Relaxed structures: Cmcm YGe(010) on Fm-3m HfN(100)

6 cells of YGe(010) on 10 of HfN(100), with [102] along [010]; the film is strained by +3.1% and −2.3% in the plane and +0.0% along its normal. The learned potential PET-MAD placed the film on the substrate, for up to three pairs of terminations. DFT then relaxed up to 6 Å on each side of the interface, with the rest of the substrate held and the rest of the film rigid, and the same atoms of each slab alone.

The interface (36 Ge, 60 Hf, 60 N and 36 Y atoms), relaxed in r2SCAN+rVV10:
192
Lattice="-6.3839 6.3839 0 -9.5759 -6.3839 0 0 0 43.2" pbc="T T F"
N -12.761 -3.192 7.577
N -9.569 -3.192 7.577
N -6.377 -3.192 7.577
N -15.953 0 7.577
N -12.761 0 7.577
N -9.569 0 7.577
N -6.377 0 7.577
N -3.185 0 7.577
N -9.569 3.192 7.577
N -6.377 3.192 7.577
Hf -11.167 -4.788 7.778
Hf -7.975 -4.788 7.778
Hf -14.359 -1.596 7.778
Hf -11.167 -1.596 7.778
Hf -7.975 -1.596 7.778
Hf -4.783 -1.596 7.778
Hf -11.167 1.596 7.778
Hf -7.975 1.596 7.778
Hf -4.783 1.596 7.778
Hf -7.975 4.788 7.778
N -11.168 -4.788 9.916
N -7.976 -4.788 9.916
Hf -9.574 -3.193 9.937
Hf -6.382 -3.193 9.937
N -14.36 -1.597 9.916
N -11.168 -1.597 9.916
N -7.976 -1.597 9.916
N -4.784 -1.597 9.916
Hf -12.766 -0.001 9.937
Hf -9.574 -0.001 9.937
Hf -6.382 -0.001 9.937
Hf -3.19 -0.001 9.937
N -11.168 1.595 9.916
N -7.976 1.595 9.916
N -4.784 1.595 9.916
Hf -9.574 3.191 9.937
Hf -6.382 3.191 9.937
Hf -3.19 3.191 9.937
N -7.976 4.787 9.916
Hf -6.382 6.383 9.937
Hf -7.98 -4.788 12.189
N -9.576 -3.192 12.189
N -6.384 -3.192 12.189
Hf -11.172 -1.596 12.189
Hf -7.98 -1.596 12.189
Hf -4.788 -1.596 12.189
N -12.768 0 12.189
N -9.576 0 12.189
N -6.384 0 12.189
N -3.192 0 12.189
N 0 0 12.189
Hf -11.172 1.596 12.189
Hf -7.98 1.596 12.189
Hf -4.788 1.596 12.189
Hf -1.596 1.596 12.189
N -9.576 3.192 12.189
N -6.384 3.192 12.189
N -3.192 3.192 12.189
Hf -7.98 4.788 12.189
Hf -4.788 4.788 12.189
N -7.981 -4.786 14.387
N -11.172 -1.593 14.368
N -7.977 -1.593 14.402
N -4.791 -1.592 14.442
N -11.171 1.609 14.405
N -7.987 1.606 14.395
N -4.784 1.59 14.401
N -1.599 1.59 14.403
N -7.98 4.789 14.435
N -4.794 4.793 14.394
Hf -12.758 -3.195 14.457
Hf -9.573 -3.186 14.463
Hf -6.386 -3.183 14.472
Hf -12.771 0.001 14.459
Hf -9.587 0.006 14.454
Hf -6.382 -0.001 14.47
Hf -3.19 -0.005 14.477
Hf -0.004 -0.002 14.471
Hf -9.585 3.207 14.481
Hf -6.384 3.194 14.466
Hf -11.168 -1.588 16.616
Hf -11.131 -4.806 16.686
Hf -7.983 -4.779 16.671
Hf -7.987 -1.565 16.684
Hf -11.217 1.617 16.686
Hf -7.997 1.613 16.674
Hf -4.773 1.585 16.685
Hf -7.985 4.791 16.737
Hf -4.784 4.77 16.67
N -12.748 -3.208 16.768
N -9.569 -3.178 16.788
N -6.401 -3.159 16.803
Hf -4.791 -1.582 16.75
N -12.778 -0.002 16.784
N -9.599 0.027 16.781
N -6.391 0.014 16.799
N -3.176 -0.001 16.815
N -9.6 3.204 16.798
N -6.379 3.189 16.787
N -6.369 6.361 16.797
N -11.172 -1.583 18.725
N -7.987 -4.784 18.82
N -8.037 1.611 18.79
N -4.742 1.604 18.847
N -11.08 -4.773 18.928
N -8.035 -1.492 18.912
N -11.274 1.589 18.934
N -4.736 4.697 18.858
Hf -12.667 -3.217 18.969
Hf -9.532 -3.104 19.031
Hf -12.828 -0.078 19.037
Hf -9.675 0.062 19.026
Hf -6.342 3.14 19.03
Hf -6.431 -3.197 19.095
N -4.82 -1.566 19.093
Hf -15.915 0.004 19.073
Hf -3.179 0.033 19.142
Hf -6.445 0.065 19.052
Hf -9.586 3.183 19.072
N -7.948 4.767 19.067
Ge -11.183 -1.718 21.329
Ge -6.654 1.631 21.537
Ge -14.827 -0.286 21.631
Ge -7.335 -3.099 21.681
Ge -9.449 2.26 21.687
Y -4.928 -1.521 21.844
Ge -3.083 0.663 21.799
Y -7.727 4.62 21.819
Y -10.059 -4.321 22.118
Y -8.601 -0.559 22.116
Y -12.141 0.94 22.128
Y -4.163 3.379 22.148
Y -7.374 -2.828 24.529
Y -11.116 -1.71 24.526
Y -14.841 -0.567 24.508
Y -6.316 1.474 24.458
Y -10.003 2.544 24.525
Y -2.641 0.434 24.551
Ge -5.01 -1.196 25.049
Ge -7.626 4.168 25.044
Ge -9.807 -4.351 25.106
Ge -8.697 -0.14 25.092
Ge -12.405 0.945 25.101
Ge -3.962 3.122 25.094
Ge -7.918 -4.897 26.887
Ge -11.642 -3.833 26.887
Ge -3.13 -1.706 26.887
Ge -6.854 -0.642 26.887
Ge -10.578 0.422 26.887
Ge -5.79 3.614 26.887
Y -5.524 -3.301 27.462
Y -9.248 -2.237 27.462
Y -12.972 -1.173 27.462
Y -0.736 -0.11 27.462
Y -4.46 0.954 27.462
Y -8.184 2.018 27.462
Y -7.918 -4.897 29.847
Y -11.642 -3.833 29.847
Y -3.13 -1.706 29.847
Y -6.854 -0.642 29.847
Y -10.578 0.422 29.847
Y -5.79 3.614 29.847
Ge -5.524 -3.301 30.422
Ge -9.248 -2.237 30.422
Ge -12.972 -1.173 30.422
Ge -0.736 -0.11 30.422
Ge -4.46 0.954 30.422
Ge -8.184 2.018 30.422
Ge -7.387 -2.766 32.195
Ge -11.111 -1.702 32.195
Ge -14.835 -0.638 32.195
Ge -2.599 0.426 32.195
Ge -6.322 1.49 32.195
Ge -10.046 2.554 32.195
Y -9.781 -4.365 32.801
Y -4.993 -1.173 32.801
Y -8.717 -0.109 32.801
Y -12.441 0.955 32.801
Y -3.929 3.083 32.801
Y -7.653 4.147 32.801
Y -7.391 -2.767 35.376
Y -11.115 -1.703 35.376
Y -14.839 -0.639 35.376
Y -2.603 0.425 35.376
Y -6.327 1.489 35.376
Y -10.051 2.553 35.376
Ge -9.785 -4.363 35.632
Ge -4.997 -1.171 35.632
Ge -8.721 -0.107 35.632
Ge -12.445 0.957 35.632
Ge -3.933 3.085 35.632
Ge -7.657 4.149 35.632

The strained slab of Cmcm YGe(010) alone (36 Ge and 36 Y atoms), relaxed in r2SCAN+rVV10:
72
Lattice="-6.3839 6.3839 0 -9.5759 -6.3839 0 0 0 28" pbc="T T F"
Ge -7.392 -2.748 7.022
Ge -11.116 -1.685 7.021
Ge -14.839 -0.622 7.021
Ge -2.601 0.441 7.022
Ge -6.326 1.505 7.023
Ge -10.052 2.57 7.023
Y -9.786 -4.346 7.276
Y -4.997 -1.154 7.276
Y -8.723 -0.089 7.273
Y -12.447 0.975 7.275
Y -3.935 3.101 7.274
Y -7.659 4.165 7.278
Y -7.391 -2.75 9.854
Y -11.115 -1.687 9.854
Y -14.839 -0.623 9.854
Y -2.603 0.442 9.854
Y -6.327 1.505 9.854
Y -10.051 2.569 9.854
Ge -9.785 -4.345 10.461
Ge -4.997 -1.153 10.461
Ge -8.721 -0.089 10.462
Ge -12.445 0.975 10.461
Ge -3.933 3.103 10.461
Ge -7.657 4.167 10.461
Ge -7.923 -4.88 12.234
Ge -11.647 -3.816 12.234
Ge -3.135 -1.688 12.234
Ge -6.859 -0.624 12.234
Ge -10.583 0.44 12.234
Ge -5.795 3.632 12.234
Y -5.529 -3.284 12.809
Y -9.253 -2.22 12.809
Y -12.977 -1.156 12.809
Y -0.741 -0.092 12.809
Y -4.465 0.972 12.809
Y -8.189 2.036 12.809
Y -7.923 -4.88 15.194
Y -11.647 -3.816 15.194
Y -3.135 -1.688 15.194
Y -6.859 -0.624 15.194
Y -10.583 0.44 15.194
Y -5.795 3.632 15.194
Ge -5.529 -3.284 15.769
Ge -9.253 -2.22 15.769
Ge -12.977 -1.156 15.769
Ge -0.741 -0.092 15.769
Ge -4.465 0.972 15.769
Ge -8.189 2.036 15.769
Ge -7.391 -2.748 17.542
Ge -11.115 -1.684 17.542
Ge -14.839 -0.62 17.542
Ge -2.603 0.444 17.542
Ge -6.327 1.508 17.542
Ge -10.051 2.572 17.542
Y -9.786 -4.347 18.148
Y -4.998 -1.155 18.148
Y -8.722 -0.091 18.148
Y -12.445 0.973 18.148
Y -3.934 3.101 18.148
Y -7.657 4.165 18.148
Y -7.396 -2.749 20.723
Y -11.12 -1.685 20.723
Y -14.844 -0.621 20.723
Y -2.608 0.443 20.723
Y -6.332 1.507 20.723
Y -10.056 2.571 20.723
Ge -9.789 -4.345 20.979
Ge -5.001 -1.153 20.979
Ge -8.725 -0.089 20.979
Ge -12.449 0.975 20.979
Ge -3.937 3.103 20.979
Ge -7.661 4.167 20.979

The interface (36 Ge, 60 Hf, 60 N and 36 Y atoms), relaxed in r2SCAN+rVV10:
192
Lattice="-6.3839 6.3839 0 -9.5759 -6.3839 0 0 0 40.96" pbc="T T F"
N -12.761 -3.192 6.726
N -9.569 -3.192 6.726
N -6.377 -3.192 6.726
N -15.953 0 6.726
N -12.761 0 6.726
N -9.569 0 6.726
N -6.377 0 6.726
N -3.185 0 6.726
N -9.569 3.192 6.726
N -6.377 3.192 6.726
Hf -11.167 -4.788 6.928
Hf -7.975 -4.788 6.928
Hf -14.359 -1.596 6.928
Hf -11.167 -1.596 6.928
Hf -7.975 -1.596 6.928
Hf -4.783 -1.596 6.928
Hf -11.167 1.596 6.928
Hf -7.975 1.596 6.928
Hf -4.783 1.596 6.928
Hf -7.975 4.788 6.928
N -11.168 -4.788 9.066
N -7.976 -4.788 9.066
Hf -9.574 -3.193 9.087
Hf -6.382 -3.193 9.087
N -14.36 -1.597 9.066
N -11.168 -1.597 9.066
N -7.976 -1.597 9.066
N -4.784 -1.597 9.066
Hf -12.766 -0.001 9.087
Hf -9.574 -0.001 9.087
Hf -6.382 -0.001 9.087
Hf -3.19 -0.001 9.087
N -11.168 1.595 9.066
N -7.976 1.595 9.066
N -4.784 1.595 9.066
Hf -9.574 3.191 9.087
Hf -6.382 3.191 9.087
Hf -3.19 3.191 9.087
N -7.976 4.787 9.066
Hf -6.382 6.383 9.087
Hf -7.98 -4.788 11.339
N -9.576 -3.192 11.339
N -6.384 -3.192 11.339
Hf -11.172 -1.596 11.339
Hf -7.98 -1.596 11.339
Hf -4.788 -1.596 11.339
N -12.768 0 11.339
N -9.576 0 11.339
N -6.384 0 11.339
N -3.192 0 11.339
N 0 0 11.339
Hf -11.172 1.596 11.339
Hf -7.98 1.596 11.339
Hf -4.788 1.596 11.339
Hf -1.596 1.596 11.339
N -9.576 3.192 11.339
N -6.384 3.192 11.339
N -3.192 3.192 11.339
Hf -7.98 4.788 11.339
Hf -4.788 4.788 11.339
N -7.981 -4.787 13.514
N -11.172 -1.594 13.539
N -11.17 1.601 13.539
N -1.599 1.593 13.546
Hf -9.584 -3.194 13.6
Hf -6.38 -3.173 13.594
N -7.986 -1.589 13.554
N -4.789 -1.585 13.558
Hf -12.762 0.004 13.6
Hf -9.567 0.015 13.615
Hf -6.386 0.009 13.613
Hf -3.197 -0.001 13.627
N -7.976 1.599 13.603
N -4.791 1.597 13.605
Hf -9.572 3.198 13.626
Hf -6.381 3.186 13.615
Hf -3.202 3.181 13.614
N -7.979 4.781 13.557
N -4.782 4.783 13.557
Hf -6.387 6.366 13.596
Hf -7.981 -4.784 15.713
N -6.397 -3.168 15.841
Hf -11.171 -1.596 15.81
Hf -4.826 -1.556 15.828
Hf -8.025 -1.531 15.82
Hf -11.142 1.616 15.793
Hf -1.629 1.583 15.805
Hf -4.741 4.728 15.825
Hf -7.946 4.758 15.827
N -6.372 6.366 15.845
N -9.577 -3.193 15.857
N -12.765 0.005 15.857
N -3.187 -0.013 15.923
Hf -7.95 1.603 15.925
Hf -4.814 1.595 15.928
N -9.581 3.212 15.916
N -9.592 0.034 15.96
N -6.399 0.011 15.993
N -6.37 3.189 15.991
N -3.177 3.165 15.968
N -7.979 -4.784 17.854
Hf -9.617 -3.28 18.004
Hf -6.504 -3.164 17.978
Hf -15.837 -0.024 17.981
Hf -12.722 0.095 18.001
N -11.219 1.687 18.049
N -14.254 -1.583 18.126
N -11.167 -1.592 18.064
N -8.089 -1.597 18.12
N -4.837 -1.615 18.081
Hf -3.172 -0.059 18.096
N -1.547 1.507 18.07
Hf -9.605 3.257 18.081
N -7.938 4.811 18.072
Hf -12.682 -3.222 18.24
Hf -9.655 0.045 18.211
N -8.012 1.646 18.222
N -4.759 1.559 18.227
Hf -6.308 3.253 18.339
Hf -6.465 -0.051 18.351
Ge -7.973 -4.756 20.16
Y -8.227 1.943 20.742
Y -5.402 -3.357 20.783
Y -9.079 -2.058 20.786
Y -13.305 -1.067 20.792
Y -1 0.302 20.765
Y -4.566 1.305 20.752
Ge -11.755 -3.497 21.23
Ge -3.192 -1.544 21.182
Ge -6.709 -0.583 21.238
Ge -10.63 0.396 21.224
Ge -6.099 3.851 21.233
Ge -9.785 -4.151 23.03
Ge -12.588 1.049 23.026
Ge -4.96 -1.023 23.055
Ge -8.761 -0.012 23.099
Ge -4.048 3.287 23.107
Ge -7.832 4.304 23.055
Y -7.369 -2.645 23.649
Y -11.191 -1.553 23.642
Y -15.003 -0.458 23.652
Y -2.65 0.678 23.661
Y -6.403 1.638 23.652
Y -10.145 2.605 23.661
Y -9.857 -4.212 26.022
Y -5.069 -1.02 26.022
Y -8.793 0.044 26.022
Y -12.517 1.108 26.022
Y -4.005 3.236 26.022
Y -7.729 4.3 26.022
Ge -7.463 -2.616 26.597
Ge -11.187 -1.552 26.597
Ge -14.911 -0.488 26.597
Ge -2.675 0.576 26.597
Ge -6.4 1.64 26.597
Ge -10.123 2.704 26.597
Ge -5.602 -3.148 28.406
Ge -9.325 -2.084 28.406
Ge -13.049 -1.02 28.406
Ge -0.814 0.044 28.406
Ge -4.537 1.108 28.406
Ge -8.261 2.172 28.406
Y -7.995 -4.744 28.981
Y -11.719 -3.68 28.981
Y -3.208 -1.552 28.981
Y -6.931 -0.488 28.981
Y -10.655 0.576 28.981
Y -5.867 3.768 28.981
Y -5.604 -3.149 31.351
Y -9.328 -2.085 31.351
Y -13.052 -1.021 31.351
Y -0.816 0.043 31.351
Y -4.54 1.107 31.351
Y -8.264 2.171 31.351
Ge -8.001 -4.743 31.947
Ge -11.725 -3.679 31.947
Ge -3.213 -1.551 31.947
Ge -6.937 -0.487 31.947
Ge -10.661 0.577 31.947
Ge -5.873 3.769 31.947
Ge -9.861 -4.206 33.783
Ge -5.073 -1.014 33.783
Ge -8.797 0.05 33.783
Ge -12.521 1.114 33.783
Ge -4.009 3.242 33.783
Ge -7.733 4.306 33.783
Y -7.468 -2.61 34.207
Y -11.192 -1.545 34.207
Y -14.916 -0.481 34.207
Y -2.68 0.583 34.207
Y -6.404 1.647 34.207
Y -10.128 2.711 34.207

The strained slab of Cmcm YGe(010) alone (36 Ge and 36 Y atoms), relaxed in r2SCAN+rVV10:
72
Lattice="-6.3839 6.3839 0 -9.5759 -6.3839 0 0 0 26.88" pbc="T T F"
Y -5.601 -3.122 6.729
Y -9.325 -2.058 6.729
Y -13.05 -0.994 6.729
Y -0.814 0.07 6.729
Y -4.537 1.134 6.729
Y -8.261 2.198 6.729
Ge -7.996 -4.718 7.143
Ge -11.719 -3.654 7.143
Ge -3.207 -1.526 7.144
Ge -6.931 -0.462 7.144
Ge -10.655 0.602 7.143
Ge -5.868 3.794 7.144
Ge -9.858 -4.187 9.013
Ge -5.07 -0.995 9.014
Ge -8.794 0.069 9.013
Ge -12.518 1.133 9.013
Ge -4.005 3.261 9.013
Ge -7.73 4.325 9.014
Y -7.463 -2.592 9.585
Y -11.187 -1.528 9.585
Y -14.911 -0.464 9.585
Y -2.675 0.6 9.585
Y -6.399 1.664 9.585
Y -10.123 2.728 9.585
Y -9.856 -4.189 11.963
Y -5.068 -0.997 11.963
Y -8.792 0.067 11.963
Y -12.516 1.131 11.963
Y -4.004 3.259 11.963
Y -7.728 4.323 11.963
Ge -7.462 -2.593 12.538
Ge -11.186 -1.529 12.538
Ge -14.91 -0.465 12.538
Ge -2.674 0.599 12.538
Ge -6.398 1.663 12.538
Ge -10.122 2.727 12.538
Ge -5.6 -3.125 14.347
Ge -9.324 -2.061 14.347
Ge -13.048 -0.997 14.347
Ge -0.812 0.067 14.347
Ge -4.536 1.131 14.347
Ge -8.26 2.195 14.347
Y -7.994 -4.721 14.922
Y -11.718 -3.657 14.922
Y -3.206 -1.529 14.922
Y -6.93 -0.465 14.922
Y -10.654 0.599 14.922
Y -5.866 3.791 14.922
Y -5.603 -3.125 17.292
Y -9.327 -2.061 17.292
Y -13.05 -0.997 17.292
Y -0.815 0.067 17.292
Y -4.538 1.131 17.292
Y -8.262 2.195 17.292
Ge -8 -4.72 17.888
Ge -11.724 -3.656 17.888
Ge -3.212 -1.528 17.888
Ge -6.936 -0.464 17.888
Ge -10.66 0.6 17.888
Ge -5.872 3.792 17.888
Ge -9.86 -4.183 19.723
Ge -5.072 -0.991 19.723
Ge -8.796 0.073 19.723
Ge -12.52 1.137 19.723
Ge -4.008 3.265 19.723
Ge -7.732 4.329 19.723
Y -7.467 -2.586 20.148
Y -11.191 -1.522 20.148
Y -14.915 -0.458 20.148
Y -2.679 0.606 20.148
Y -6.403 1.67 20.148
Y -10.127 2.734 20.148
